Relaxed crystal structures

Ru4ZnSi3 (Im-3m), relaxed in r2SCAN:
{"group": "Im-3m", "cell": {"a": 5.849}, "sites": [["Zn", "2a", 0, 0, 0], ["Si", "6b", 0, 0.5, 0.5], ["Ru", "8c", 0.25, 0.25, 0.25]]}

Os4ZnSi3 (P4/mmm), relaxed in r2SCAN:
{"group": "P4/mmm", "cell": {"a": 4.161, "c": 5.914}, "sites": [["Os", "4i", 0, 0.5, 0.2579], ["Zn", "1a", 0, 0, 0], ["Si", "1b", 0, 0, 0.5], ["Si", "1c", 0.5, 0.5, 0], ["Si", "1d", 0.5, 0.5, 0.5]]}

Os3Ir2ZnSi4 (R-3m), relaxed in r2SCAN:
{"group": "R-3m", "cell": {"a": 4.164, "c": 25.672}, "sites": [["Zn", "3a", 0, 0, 0], ["Os", "6c", 0, 0, 0.1017], ["Si", "6c", 0, 0, 0.1984], ["Ir", "6c", 0, 0, 0.2975], ["Si", "6c", 0, 0, 0.3999], ["Os", "3b", 0, 0, 0.5]]}

Ru3Ir2ZnSi4 (R-3m), relaxed in r2SCAN:
{"group": "R-3m", "cell": {"a": 4.147, "c": 25.554}, "sites": [["Zn", "3a", 0, 0, 0], ["Ru", "6c", 0, 0, 0.102], ["Si", "6c", 0, 0, 0.198], ["Ir", "6c", 0, 0, 0.2968], ["Si", "6c", 0, 0, 0.4002], ["Ru", "3b", 0, 0, 0.5]]}

Ru3Ir2ZnSi4 (C2/m), relaxed in r2SCAN:
{"group": "C2/m", "cell": {"a": 8.301, "b": 5.895, "c": 10.586, "beta": 101.36}, "sites": [["Zn", "4i", 0.3003, 0, 0.201], ["Si", "2a", 0, 0, 0], ["Si", "2b", 0, 0.5, 0], ["Si", "4i", 0.8001, 0, 0.2], ["Si", "4i", 0.5962, 0, 0.4028], ["Si", "4i", 0.1054, 0, 0.4044], ["Ru", "4e", 0.25, 0.25, 0], ["Ir", "8j", 0.0502, 0.2498, 0.201], ["Ru", "8j", 0.3505, 0.2559, 0.4025]]}

Ir5ZnAl3Si (C2/m), relaxed in r2SCAN:
{"group": "C2/m", "cell": {"a": 8.426, "b": 5.995, "c": 10.724, "beta": 101.36}, "sites": [["Zn", "4i", 0.3, 0, 0.1999], ["Al", "2a", 0, 0, 0], ["Al", "2b", 0, 0.5, 0], ["Si", "4i", 0.7997, 0, 0.1985], ["Al", "4i", 0.5957, 0, 0.4018], ["Al", "4i", 0.105, 0, 0.4012], ["Ir", "4e", 0.25, 0.25, 0], ["Ir", "8j", 0.05, 0.2501, 0.2], ["Ir", "8j", 0.3494, 0.2578, 0.398]]}

Ru3Rh2ZnSi4 (C2/m), relaxed in r2SCAN:
{"group": "C2/m", "cell": {"a": 8.239, "b": 5.902, "c": 10.551, "beta": 101.28}, "sites": [["Zn", "4i", 0.3002, 0, 0.2009], ["Si", "2a", 0, 0, 0], ["Si", "2b", 0, 0.5, 0], ["Si", "4i", 0.8001, 0, 0.1998], ["Si", "4i", 0.5962, 0, 0.4018], ["Si", "4i", 0.1049, 0, 0.4034], ["Ru", "4e", 0.25, 0.25, 0], ["Rh", "8j", 0.0501, 0.2498, 0.2006], ["Ru", "8j", 0.3504, 0.2561, 0.402]]}

Ru2Ir3ZnAlSi3 (C2/m), relaxed in r2SCAN:
{"group": "C2/m", "cell": {"a": 8.327, "b": 5.937, "c": 10.636, "beta": 101.3}, "sites": [["Zn", "4i", 0.3013, 0, 0.2055], ["Si", "2a", 0, 0, 0], ["Si", "2b", 0, 0.5, 0], ["Al", "4i", 0.8013, 0, 0.2056], ["Si", "4i", 0.5996, 0, 0.4007], ["Si", "4i", 0.1011, 0, 0.4026], ["Ir", "4e", 0.25, 0.25, 0], ["Ir", "8j", 0.0495, 0.2498, 0.1982], ["Ru", "8j", 0.3514, 0.2519, 0.4058]]}

Ru3Ir2ZnSi4 (P4/mmm), relaxed in r2SCAN:
{"group": "P4/mmm", "cell": {"a": 2.899, "c": 15.225}, "sites": [["Zn", "1a", 0, 0, 0], ["Ir", "2h", 0.5, 0.5, 0.1201], ["Si", "2g", 0, 0, 0.2093], ["Ru", "2h", 0.5, 0.5, 0.3094], ["Si", "2g", 0, 0, 0.4037], ["Ru", "1d", 0.5, 0.5, 0.5]]}

Ru3Ir2ZnSi4 (P212121), relaxed in r2SCAN:
{"group": "P2_12_12_1", "cell": {"a": 4.746, "b": 4.768, "c": 23.529}, "sites": [["Ru", "4a", 0.1152, 0.1461, 0.1267], ["Ru", "4a", 0.1171, 0.1506, 0.3231], ["Ru", "4a", 0.1184, 0.0985, 0.7246], ["Ir", "4a", 0.1081, 0.0894, 0.9166], ["Ir", "4a", 0.1211, 0.114, 0.526], ["Zn", "4a", 0.1051, 0.6073, 0.4827], ["Si", "4a", 0.0789, 0.6035, 0.0818], ["Si", "4a", 0.0833, 0.5612, 0.881], ["Si", "4a", 0.0839, 0.611, 0.2808], ["Si", "4a", 0.0901, 0.5591, 0.6829]]}
